Relaxed structures: Im-3m Na(100) on Pm-3m YPt3(111)

5 cells of Na(100) on 3 of YPt3(111), with [01-1] along [10-1]; the film is strained by +1.6% and −2.3% in the plane and +1.1% along its normal. The learned potential PET-MAD placed the film on the substrate, for up to three pairs of terminations. DFT then relaxed up to 6 Å on each side of the interface, with the rest of the substrate held and the rest of the film rigid, and the same atoms of each slab alone.

The interface (Na30Pt45Y15), relaxed in r2SCAN+rVV10:
90
Lattice="5.7816 0 0 -2.8908 15.0211 0 0 0 35.84" pbc="T T F"
Y -0.003 3.342 6.79
Y 2.888 8.349 6.79
Y -0.003 13.356 6.79
Pt 1.435 0.833 7.016
Pt 4.347 0.832 7.017
Pt 2.889 3.358 7.018
Pt 1.456 5.839 7.017
Pt 4.326 5.84 7.016
Pt -0.002 8.365 7.018
Pt -1.435 10.846 7.017
Pt 1.435 10.847 7.016
Pt 2.889 13.372 7.018
Y 0 0.002 9.329
Pt 1.426 2.517 9.321
Pt 4.354 2.518 9.321
Pt 0 4.988 9.322
Y 2.891 5.009 9.329
Pt 1.463 7.525 9.321
Pt 4.317 7.524 9.321
Y 0 10.016 9.329
Pt 2.89 9.995 9.322
Pt -1.427 12.532 9.321
Pt 1.426 12.531 9.321
Pt 0 15.002 9.322
Pt 0 1.669 11.671
Y 2.891 1.669 11.671
Pt 1.445 4.173 11.671
Pt 4.336 4.173 11.671
Y 0 6.676 11.671
Pt 2.891 6.676 11.671
Pt -1.445 9.18 11.671
Pt 1.445 9.18 11.671
Pt 0 11.683 11.671
Y 2.891 11.683 11.671
Pt -1.445 14.187 11.671
Pt 1.445 14.187 11.671
Pt 1.442 0.819 14.014
Pt 4.353 0.822 14.024
Y 0.013 3.333 14.033
Pt 2.905 3.346 14.024
Pt 1.461 5.829 14.018
Pt 4.32 5.835 14.019
Y 2.875 8.349 14.041
Pt -0.011 8.353 14.016
Pt -1.438 10.843 14.021
Pt 1.432 10.839 14.021
Y 0 13.347 14.046
Pt 2.894 13.355 14.024
Pt 1.507 2.465 16.344
Pt -0.002 5.008 16.337
Pt 1.399 7.478 16.35
Pt 4.301 7.516 16.344
Pt 4.381 2.503 16.355
Y 2.891 4.995 16.439
Y 0 10.003 16.416
Pt 2.891 10.03 16.376
Pt -1.444 12.5 16.384
Pt 1.459 12.504 16.363
Y -2.871 15.005 16.419
Pt 0.021 15.013 16.372
Na 3.087 1.651 18.714
Na 0.271 3.38 18.7
Na -0.268 6.612 18.688
Na 2.702 8.339 18.721
Na 2.832 11.712 18.776
Na 0.056 13.316 18.782
Na 0.475 0.226 20.325
Na -0.492 9.792 20.299
Na 4.048 3.874 21.17
Na 1.654 6.235 21.229
Na 3.889 0.38 22.621
Na 1.843 9.724 22.63
Na -1.457 12.534 22.572
Na 1.19 3.095 22.798
Na -1.255 6.993 22.805
Na 1.422 0.538 25.101
Na 4.313 3.542 25.101
Na 1.422 6.546 25.101
Na -1.469 9.55 25.101
Na 1.422 12.555 25.101
Na 4.305 0.527 27.2
Na 1.414 3.531 27.2
Na 4.305 6.536 27.2
Na 1.414 9.54 27.2
Na -1.477 12.544 27.2
Na 1.415 0.53 29.33
Na 4.306 3.535 29.33
Na 1.415 6.539 29.33
Na -1.476 9.543 29.33
Na 1.415 12.547 29.33

The strained slab of Im-3m Na(100) alone (Na30), relaxed in r2SCAN+rVV10:
30
Lattice="5.7816 0 0 -2.8908 15.0211 0 0 0 24" pbc="T T F"
Na 4.311 0.533 6.726
Na 1.427 3.535 6.703
Na 4.311 6.55 6.705
Na 1.419 9.564 6.71
Na -1.474 12.562 6.717
Na 1.414 0.541 8.888
Na 4.31 3.536 8.879
Na 1.417 6.544 8.877
Na -1.478 9.547 8.883
Na 1.415 12.561 8.887
Na 4.305 0.538 10.967
Na 1.417 3.546 10.967
Na 4.305 6.543 10.966
Na 1.41 9.552 10.967
Na -1.479 12.552 10.965
Na 1.413 0.539 13.067
Na 4.303 3.543 13.067
Na 1.413 6.547 13.067
Na -1.478 9.551 13.067
Na 1.413 12.556 13.067
Na 4.295 0.528 15.167
Na 1.404 3.532 15.167
Na 4.295 6.537 15.167
Na 1.404 9.541 15.167
Na -1.487 12.545 15.167
Na 1.406 0.531 17.297
Na 4.296 3.536 17.297
Na 1.406 6.54 17.297
Na -1.485 9.544 17.297
Na 1.406 12.548 17.297
